Relaxed crystal structures

Li2FeO2 (C2/m), relaxed in HSE06:
{"group": "C2/m", "cell": {"a": 5.219, "b": 3.31, "c": 5.184, "beta": 93.95}, "sites": [["Li", "4i", 0.3323, 0, 0.6352], ["Fe", "2a", 0, 0, 0], ["O", "4i", 0.3113, 0, 0.2464]]}

LiFeO2 (P63mc), relaxed in HSE06:
{"group": "P6_3mc", "cell": {"a": 2.985, "c": 10.181}, "sites": [["Fe", "2b", "1/3", "2/3", 0.5], ["Li", "2a", 0, 1, 0.7211], ["O", "2b", "1/3", "2/3", 0.118], ["O", "2a", 0, 0, 0.4043]]}

LiFeO2 (P63mc), relaxed in HSE06:
{"group": "P6_3mc", "cell": {"a": 2.967, "c": 19.94}, "sites": [["O", "2b", "1/3", "2/3", 0], ["Fe", "2b", "1/3", "2/3", 0.5506], ["O", "2a", 0, 0, 0.1094], ["Li", "2b", "1/3", "2/3", 0.1667], ["O", "2b", "1/3", "2/3", 0.7422], ["Fe", "2a", 0, 0, 0.2939], ["O", "2b", "1/3", "2/3", 0.3528], ["Li", "2b", "1/3", "2/3", 0.9087]]}

LiFeO2 (P63mc), relaxed in HSE06:
{"group": "P6_3mc", "cell": {"a": 2.936, "c": 19.588}, "sites": [["O", "2b", "1/3", "2/3", 0], ["Fe", "2b", "1/3", "2/3", 0.5575], ["O", "2a", 0, 0, 0.1135], ["Li", "2b", "1/3", "2/3", 0.1822], ["O", "2b", "1/3", "2/3", 0.7472], ["Fe", "2a", 0, 0, 0.3045], ["O", "2b", "1/3", "2/3", 0.3617], ["Li", "2a", 0, 0, 0.4354]]}

LiFeO2 (Pnma), relaxed in HSE06:
{"group": "Pbnm", "cell": {"a": 4.984, "b": 9.698, "c": 2.923}, "sites": [["Li", "4c", 0.5863, 0.0992, 0.25], ["Fe", "4c", -0.0762, 0.8655, 0.25], ["O", "4c", 0.8931, 0.2417, 0.25], ["O", "4c", 0.2321, 0.0121, 0.25]]}

LiFeO2 (Cmc21), relaxed in HSE06:
{"group": "Cmc2_1", "cell": {"a": 2.933, "b": 5.122, "c": 29.298}, "sites": [["O", "4a", 0, 0.2311, 0], ["Fe", "4a", 0, 0.5653, 0.0382], ["O", "4a", 0, 0.8978, 0.0757], ["Li", "4a", 0, 0.2336, 0.1212], ["O", "4a", 0, 0.5682, 0.1651], ["Fe", "4a", 0, 0.9017, 0.2033], ["O", "4a", 0, 0.2349, 0.2408], ["Li", "4a", 0, 0.5709, 0.2863], ["O", "4a", 0, 0.9048, 0.3302], ["Fe", "4a", 0, 0.241, 0.3683], ["O", "4a", 0, 0.5679, 0.4061], ["Li", "4a", 0, 0.0674, 0.4553]]}

LiFeO2 (C2/m), relaxed in HSE06:
{"group": "C2/m", "cell": {"a": 5.126, "b": 2.932, "c": 24.467, "beta": 90.59}, "sites": [["Li", "2a", 0, 0, 0], ["O", "4i", 0.6684, 0, 0.0535], ["Fe", "4i", 0.3345, 0, 0.0988], ["O", "4i", 0.0101, 0, 0.1443], ["Li", "4i", 0.5216, 0, 0.2022], ["O", "4i", 0.8172, 0, 0.257], ["Fe", "4i", 0.1536, 0, 0.3023], ["O", "4i", 0.4883, 0, 0.3476], ["Li", "4i", 0.8266, 0, 0.4011], ["O", "4i", 0.1645, 0, 0.4547], ["Fe", "2d", 0, 0.5, 0.5]]}

LiFeO2 (C2/m), relaxed in r2SCAN:
{"group": "C2/m", "cell": {"a": 5.165, "b": 2.919, "c": 24.305, "beta": 90.66}, "sites": [["Li", "2a", 0, 0, 0], ["O", "4i", 0.6656, 0, 0.0535], ["Fe", "4i", 0.331, 0, 0.0989], ["O", "4i", 0.0067, 0, 0.1443], ["Li", "4i", 0.5065, 0, 0.2027], ["O", "4i", 0.8092, 0, 0.257], ["Fe", "4i", 0.1467, 0, 0.3024], ["O", "4i", 0.4821, 0, 0.3476], ["Li", "4i", 0.8231, 0, 0.4012], ["O", "4i", 0.1635, 0, 0.4547], ["Fe", "2d", 0, 0.5, 0.5]]}
